Relaxed structures: PdAl with Au on 4 of 12 Pd sites and Sb on 4 of 12 Al sites

The cell and atoms relaxed within their starting symmetry. The learned potential PET-MAD chose the sites of any additives.

The crystal (Al8Au4Pd8Sb4), relaxed in r2SCAN:
24
Lattice="6.852 0.015 -0.3972 -3.4139 6.0224 0.2682 -0.3855 0.0791 10.1624" pbc="T T T"
Al 2.9 2.392 0.258
Al 2.442 5.4 0.28
Al -1.545 4.256 0.482
Pd 3.598 0.052 0.894
Al 0.126 2.001 1.476
Pd 4.664 2.709 2.007
Au 1.883 3.706 2.256
Pd -2.526 5.584 2.428
Sb 5.5 0.457 3.083
Sb -0.479 4.232 3.875
Sb 1.705 1.266 4.207
Sb 3.006 4.203 5.46
Pd -0.58 2.062 5.643
Au 3.602 1.621 6.449
Pd 0.5 4.691 6.661
Pd -2.152 5.977 7.009
Al 5.741 0.471 7.197
Al 1.175 2.38 7.457
Al -1.497 3.479 7.645
Au 2.997 4.08 8.406
Al -0.289 6.051 8.784
Pd 4.836 1.897 9.312
Au 0.716 0.756 9.56
Pd 0.31 3.677 9.568
